Relaxed structures: P21/m HfTe3(001) on R-3c Al2O3(0001)

4 cells of HfTe3(001) on 5 of Al2O3(0001), with [010] along [10-10]; the film is strained by +4.6% and +0.6% in the plane and −1.7% along its normal. The learned potential PET-MAD placed the film on the substrate, for up to three pairs of terminations. DFT then relaxed up to 6 Å on each side of the interface, with the rest of the substrate held and the rest of the film rigid, and the same atoms of each slab alone.

The interface (80 Al, 16 Hf, 120 O and 48 Te atoms), relaxed in r2SCAN+rVV10:
264
Lattice="0 8.2256 0 -11.8726 -4.1128 0 0 0 48" pbc="T T F"
Al -7.123 -1.37 6.529
Al -9.498 2.742 6.529
Al -4.748 2.742 6.529
Al 0.001 2.742 6.529
Al -2.374 6.855 6.529
O -11.069 -2.845 6.722
O -8.802 -1.332 6.721
O -4.053 -1.332 6.721
O -10.998 0.062 6.722
O -6.249 0.062 6.722
O -1.5 0.062 6.722
O -8.694 1.268 6.722
O -3.945 1.268 6.722
O -11.176 2.781 6.721
O -6.427 2.781 6.721
O -1.678 2.781 6.721
O -8.623 4.175 6.722
O -3.874 4.175 6.722
O -6.32 5.381 6.722
O -1.571 5.381 6.722
Al -9.498 -2.743 7.604
Al -7.123 1.37 7.604
Al -2.374 1.37 7.604
Al -4.749 5.483 7.604
Al 0 5.483 7.604
Al -9.498 0 7.868
Al -4.749 0 7.868
Al 0 0 7.868
Al -7.123 4.112 7.868
Al -2.374 4.112 7.868
O -8.02 -2.742 8.87
O -10.239 -1.463 8.868
O -5.489 -1.463 8.868
O -7.861 0.089 8.869
O -3.112 0.089 8.869
O -10.395 1.371 8.87
O -5.646 1.371 8.87
O -0.896 1.371 8.87
O -7.864 2.649 8.868
O -3.115 2.649 8.868
O -10.235 4.202 8.869
O -5.486 4.202 8.869
O -0.737 4.202 8.869
O -3.271 5.484 8.87
O -0.74 6.762 8.868
Al -7.123 -1.372 9.743
Al -9.498 2.741 9.743
Al -4.749 2.741 9.743
Al 0 2.741 9.743
Al -2.374 6.854 9.743
Al -9.498 -2.742 10.2
Al -7.124 1.371 10.2
Al -2.375 1.371 10.2
Al -4.749 5.484 10.2
Al 0 5.484 10.2
O -11.145 -2.631 11.046
O -8.578 -1.371 11.046
O -11.145 -0.111 11.046
O -6.396 -0.111 11.046
O -1.647 -0.111 11.046
O -8.771 1.482 11.046
O -4.022 1.482 11.046
O -10.953 2.742 11.046
O -6.203 2.742 11.046
O -1.454 2.742 11.046
O -8.771 4.001 11.046
O -4.022 4.001 11.046
O -6.396 5.595 11.046
O -1.647 5.595 11.046
O -3.829 6.855 11.046
Al -9.498 0 11.884
Al -4.749 0 11.884
Al 0 0 11.884
Al -7.124 4.113 11.884
Al -2.374 4.113 11.884
Al -7.124 -1.371 12.366
Al -9.498 2.742 12.366
Al -4.749 2.742 12.366
Al 0 2.742 12.366
Al -2.374 6.855 12.366
O -10.225 -1.259 13.204
O -5.476 -1.259 13.204
O -8.044 0 13.204
O -3.295 0 13.204
O -10.225 1.26 13.204
O -5.476 1.26 13.204
O -0.727 1.259 13.204
O -7.851 2.853 13.204
O -3.102 2.853 13.204
O -10.418 4.113 13.204
O -5.669 4.113 13.204
O -0.92 4.113 13.204
O -7.851 5.372 13.204
O -3.102 5.372 13.204
O -0.727 6.966 13.204
Al -9.498 -2.742 14.043
Al -7.124 1.371 14.043
Al -2.374 1.371 14.043
Al -4.749 5.484 14.043
Al 0 5.484 14.043
Al -9.498 0 14.525
Al -4.749 0 14.525
Al 0 0 14.525
Al -7.124 4.113 14.525
Al -2.374 4.113 14.525
O -10.953 -2.742 15.363
O -8.771 -1.482 15.363
O -11.145 0.111 15.363
O -6.396 0.111 15.363
O -1.647 0.111 15.363
O -8.578 1.371 15.363
O -3.829 1.371 15.363
O -11.145 2.631 15.363
O -6.396 2.63 15.363
O -1.647 2.631 15.363
O -8.771 4.224 15.363
O -4.022 4.224 15.363
O -6.203 5.484 15.363
O -1.454 5.484 15.363
O -4.022 6.743 15.363
Al -7.124 -1.371 16.201
Al -9.498 2.742 16.201
Al -4.749 2.742 16.201
Al 0 2.742 16.201
Al -2.374 6.855 16.201
Al -9.498 -2.742 16.684
Al -7.124 1.371 16.684
Al -2.374 1.371 16.684
Al -4.749 5.484 16.684
Al 0 5.484 16.684
O -7.851 -2.631 17.522
O -10.418 -1.371 17.522
O -5.669 -1.371 17.522
O -7.851 -0.111 17.522
O -3.102 -0.111 17.522
O -10.225 1.482 17.522
O -5.476 1.482 17.522
O -0.727 1.482 17.522
O -8.044 2.742 17.522
O -3.295 2.742 17.522
O -10.225 4.001 17.522
O -5.476 4.001 17.522
O -0.727 4.001 17.522
O -3.102 5.595 17.522
O -0.92 6.855 17.522
Al -9.496 0.001 18.368
Al -4.76 0.017 18.374
Al -11.849 4.112 18.37
Al -7.125 4.114 18.372
Al -2.387 4.095 18.369
Al -11.868 -1.367 18.837
Al -7.125 -1.375 18.842
Al -9.487 2.739 18.839
Al -4.759 2.745 18.837
Al -2.374 6.855 18.754
O -11.144 -2.849 19.69
O -8.767 -1.281 19.699
O -3.952 -1.296 19.738
O -10.972 0.013 19.692
O -6.205 0 19.696
O -1.521 -0.035 19.736
O -8.746 1.267 19.695
O -4.017 1.276 19.687
O -11.13 2.841 19.686
O -6.394 2.831 19.703
O -1.647 2.85 19.686
O -8.594 4.12 19.7
O -3.847 4.113 19.687
O -6.374 5.382 19.697
O -1.647 5.452 19.741
Al -9.492 -2.741 20.705
Al -11.837 1.376 20.719
Al -7.127 1.372 20.712
Al -2.389 1.389 20.714
Al -4.761 5.459 20.724
Al -9.489 -0.004 20.964
Al -4.758 0.016 20.984
Al -11.85 4.118 20.977
Al -7.13 4.11 20.971
Al -2.377 4.111 20.975
Al -2.376 6.858 21.48
O -10.21 -1.409 21.842
O -5.456 -1.412 21.82
O -3.178 0.109 21.839
O -0.867 1.321 21.822
O -7.836 2.703 21.849
O -3.077 2.708 21.834
O -10.292 4.214 21.85
O -0.796 4.214 21.829
O -3.249 5.422 21.839
O -0.69 6.817 21.833
O -7.924 0.089 21.857
O -10.354 1.307 21.852
O -5.622 1.317 21.87
O -5.563 4.203 21.87
O -7.993 5.426 21.86
Al -0.011 2.747 22.149
Al -7.117 -1.376 22.167
Al -9.502 2.742 22.177
Al -4.745 2.743 22.151
Te -6.614 -1.381 25.012
Te -9.746 2.746 25.02
Te -0.662 2.732 25.005
Te -3.821 2.752 25.032
Te -3.85 6.858 25.029
Te -9.753 -1.365 25.14
Te -6.605 2.729 25.112
Te -0.649 6.847 25.071
Hf -11.152 -3.433 26.699
Hf -11.154 0.688 26.702
Hf -5.197 0.679 26.692
Hf -5.204 4.801 26.69
Te -8.176 0.684 27.831
Te -2.243 0.678 27.822
Te -8.175 4.795 27.832
Te -2.24 4.803 27.822
Te -11.166 -1.37 28.813
Te -5.219 -1.371 28.813
Te -11.117 2.741 28.818
Te -5.182 2.741 28.808
Hf -8.171 -1.374 29.954
Hf -8.171 2.739 29.954
Hf -2.235 2.739 29.954
Hf -2.235 6.852 29.954
Te -6.755 0.637 31.554
Te -0.819 0.637 31.554
Te -9.556 0.736 31.61
Te -3.62 0.736 31.61
Te -6.755 4.749 31.554
Te -0.819 4.75 31.554
Te -9.556 4.849 31.61
Te -3.62 4.849 31.61
Te -11.176 -1.408 34.912
Te -5.24 -1.408 34.912
Te -11.176 2.704 34.912
Te -5.24 2.704 34.912
Te -8.027 -1.338 34.99
Te -8.027 2.775 34.99
Te -2.091 2.775 34.99
Te -2.091 6.888 34.99
Hf -6.611 0.68 36.583
Hf -0.675 0.68 36.583
Hf -6.611 4.792 36.583
Hf -0.675 4.792 36.583
Te -9.591 0.685 37.719
Te -3.655 0.685 37.719
Te -9.591 4.798 37.719
Te -3.655 4.798 37.719
Te -6.616 -1.374 38.714
Te -6.616 2.738 38.714
Te -0.68 2.739 38.714
Te -0.68 6.851 38.714
Hf -9.595 -1.373 39.851
Hf -9.595 2.739 39.851
Hf -3.659 2.739 39.851
Hf -3.659 6.852 39.851
Te -10.981 -3.417 41.491
Te -10.981 0.696 41.491
Te -8.186 0.672 41.469
Te -5.045 0.696 41.491
Te -2.25 0.672 41.469
Te -8.186 4.785 41.469
Te -5.045 4.809 41.491
Te -2.25 4.785 41.469

The strained slab of P21/m HfTe3(001) alone (16 Hf and 48 Te atoms), relaxed in r2SCAN+rVV10:
64
Lattice="0 8.2256 0 -11.8726 -4.1128 0 0 0 30.24" pbc="T T F"
Te -6.51 -1.352 6.896
Te -9.69 -1.334 6.882
Te -9.69 2.779 6.883
Te -6.51 2.76 6.896
Te -3.753 2.779 6.883
Te -0.573 2.76 6.896
Te -3.753 6.891 6.883
Te -0.573 6.873 6.896
Hf -11.063 -3.4 8.548
Hf -11.063 0.713 8.548
Hf -5.126 0.713 8.548
Hf -5.126 4.826 8.548
Te -8.1 0.712 9.678
Te -2.164 0.712 9.678
Te -8.1 4.824 9.678
Te -2.164 4.824 9.678
Te -11.062 -1.343 10.667
Te -5.125 -1.343 10.666
Te -11.062 2.77 10.667
Te -5.125 2.77 10.666
Hf -8.099 -1.347 11.803
Hf -8.099 2.766 11.803
Hf -2.163 2.766 11.803
Hf -2.163 6.879 11.803
Te -6.683 0.664 13.403
Te -0.747 0.664 13.403
Te -6.683 4.777 13.403
Te -0.747 4.777 13.403
Te -9.484 0.764 13.459
Te -3.548 0.764 13.459
Te -9.484 4.876 13.459
Te -3.548 4.876 13.459
Te -11.104 -1.381 16.761
Te -5.168 -1.381 16.761
Te -7.955 -1.311 16.84
Te -11.104 2.732 16.761
Te -5.168 2.732 16.761
Te -7.955 2.802 16.84
Te -2.019 2.802 16.84
Te -2.019 6.915 16.84
Hf -6.539 0.707 18.432
Hf -0.603 0.707 18.432
Hf -6.539 4.82 18.432
Hf -0.603 4.82 18.432
Te -9.519 0.713 19.568
Te -3.583 0.713 19.568
Te -9.519 4.826 19.568
Te -3.583 4.826 19.568
Te -6.544 -1.347 20.563
Te -6.544 2.766 20.563
Te -0.608 2.766 20.563
Te -0.608 6.879 20.563
Hf -9.523 -1.346 21.7
Hf -9.523 2.767 21.7
Hf -3.587 2.767 21.7
Hf -3.587 6.88 21.7
Te -10.909 -3.389 23.34
Te -10.909 0.724 23.34
Te -8.114 0.699 23.318
Te -4.973 0.724 23.34
Te -2.178 0.699 23.318
Te -8.114 4.812 23.318
Te -4.973 4.836 23.34
Te -2.178 4.812 23.318
